Relaxed crystal structures

Y2IrGe6 (Amm2), relaxed in r2SCAN:
{"group": "Amm2", "cell": {"a": 4.132, "b": 3.976, "c": 21.962}, "sites": [["Y", "2b", 0.5, 0, 0.674], ["Y", "2b", 0.5, 0, 0.337], ["Ir", "2a", 0, 0, 0.1147], ["Ge", "2a", 0, 0, 0.2242], ["Ge", "2a", 0, 0, 0.7951], ["Ge", "2b", 0.5, 0, 0.0535], ["Ge", "2b", 0.5, 0, 0.9411], ["Ge", "2a", 0, 0, 0.5505], ["Ge", "2a", 0, 0, 0.4378]]}

Y4IrGe3 (Pmm2), relaxed in r2SCAN:
{"group": "Pmm2", "cell": {"a": 4.197, "b": 3.999, "c": 10.754}, "sites": [["Ir", "1a", 0, 0, 0.425], ["Ge", "1b", 0, 0.5, 0.5833], ["Ge", "1c", 0.5, 0, 0.9197], ["Ge", "1d", 0.5, 0.5, 0.0815], ["Y", "1a", 0, 0, 0.151], ["Y", "1b", 0, 0.5, 0.8635], ["Y", "1c", 0.5, 0, 0.6378], ["Y", "1d", 0.5, 0.5, 0.3685]]}

Th2IrGe4 (Amm2), relaxed in r2SCAN:
{"group": "Amm2", "cell": {"a": 4.151, "b": 4.156, "c": 17.579}, "sites": [["Th", "2b", 0.5, 0, 0.6474], ["Th", "2b", 0.5, 0, 0.3644], ["Ir", "2a", 0, 0, 0.0839], ["Ge", "2a", 0, 0, 0.2203], ["Ge", "2a", 0, 0, 0.8043], ["Ge", "2b", 0.5, 0, -0.0016], ["Ge", "2a", 0, 0, 0.4986]]}

Y2IrGe4 (Amm2), relaxed in r2SCAN:
{"group": "Amm2", "cell": {"a": 4.153, "b": 3.958, "c": 17.262}, "sites": [["Y", "2b", 0.5, 0, 0.6474], ["Y", "2b", 0.5, 0, 0.3583], ["Ir", "2a", 0, 0, 0.0775], ["Ge", "2a", 0, 0, 0.2164], ["Ge", "2a", 0, 0, 0.8061], ["Ge", "2b", 0.5, 0, -0.0071], ["Ge", "2a", 0, 0, 0.4892]]}

LaIrSnGe2 (I4mm), relaxed in r2SCAN:
{"group": "I4mm", "cell": {"a": 4.586, "c": 10.334}, "sites": [["La", "2a", 0, 0, 0], ["Ir", "2a", 0, 0, 0.669], ["Sn", "2a", 0, 0, 0.4196], ["Ge", "4b", 0, 0.5, 0.2569]]}

LaIrGe2Si (Imm2), relaxed in r2SCAN:
{"group": "Imm2", "cell": {"a": 4.337, "b": 4.444, "c": 10.058}, "sites": [["La", "2a", 0, 0, 0], ["Ir", "2a", 0, 0, 0.6621], ["Ge", "2a", 0, 0, 0.4201], ["Si", "2b", 0, 0.5, 0.2613], ["Ge", "2b", 0, 0.5, 0.7646]]}

ThIrGe2Si (Imm2), relaxed in r2SCAN:
{"group": "Imm2", "cell": {"a": 4.306, "b": 4.461, "c": 9.877}, "sites": [["Th", "2a", 0, 0, 0], ["Ir", "2a", 0, 0, 0.6657], ["Ge", "2a", 0, 0, 0.4194], ["Si", "2b", 0, 0.5, 0.2663], ["Ge", "2b", 0, 0.5, 0.7652]]}

Th2IrPt3Ge4 (P4mm), relaxed in r2SCAN:
{"group": "P4mm", "cell": {"a": 4.364, "c": 9.921}, "sites": [["Th", "1b", 0.5, 0.5, 0.255], ["Th", "1a", 0, 0, 0.7552], ["Ir", "1a", 0, 0, 0.3864], ["Pt", "1b", 0.5, 0.5, 0.6276], ["Pt", "2c", 0.5, 0, 0.0055], ["Ge", "2c", 0.5, 0, 0.5031], ["Ge", "1a", 0, 0, 0.1425], ["Ge", "1b", 0.5, 0.5, 0.8741]]}

Th2Ni3IrGe4 (P4mm), relaxed in r2SCAN:
{"group": "P4mm", "cell": {"a": 4.204, "c": 9.702}, "sites": [["Th", "1b", 0.5, 0.5, 0.25], ["Th", "1a", 0, 0, 0.7681], ["Ir", "1a", 0, 0, 0.3842], ["Ni", "1b", 0.5, 0.5, 0.6381], ["Ni", "2c", 0.5, 0, 0.0066], ["Ge", "2c", 0.5, 0, 0.5207], ["Ge", "1a", 0, 0, 0.1295], ["Ge", "1b", 0.5, 0.5, 0.8838]]}
